Relaxed structures from a DFT study of these cases:
- cleavage on the (0001) plane of Bi (R-3m); A7 structure
- the (0001) surface of Bi (R-3m); A7 structure, cut between atomic planes 2.53 Å apart

They can include metastable forms, forms that only their symmetry keeps from distorting, and reference structures, such as a clean host or a free molecule. Many lattices were held, and may come from another functional. Learned potentials proposed many of the starting structures, and made any amorphous part.

The crystal (Bi), relaxed in r2SCAN with the lattice free:
{"group": "R-3m", "cell": {"a": 4.531, "c": 12.426}, "sites": [["Bi", "6c", 0, 0, 0.2314]]}

A slab (8 Bi atoms), relaxed in r2SCAN with the first 2 atoms held:
8
Lattice="4.5308 0 0 2.2654 3.9238 0 0 0 26.5" pbc="T T F"
Bi 4.531 2.616 12
Bi 2.265 1.308 14.534
Bi 4.518 2.62 6.214
Bi 2.248 1.313 7.824
Bi 4.53 0 10.395
Bi 0.002 0.001 16.14
Bi 4.509 2.61 18.719
Bi 2.245 1.306 20.328

The crystal (Bi), relaxed in PBEsol with the lattice free:
{"group": "R-3m", "cell": {"a": 4.525, "c": 11.66}, "sites": [["Bi", "6c", 0, 0, 0.2367]]}

The crystal (Bi), relaxed in RPBE with the lattice free:
{"group": "R-3m", "cell": {"a": 4.599, "c": 12.851}, "sites": [["Bi", "6c", 0, 0, 0.2301]]}
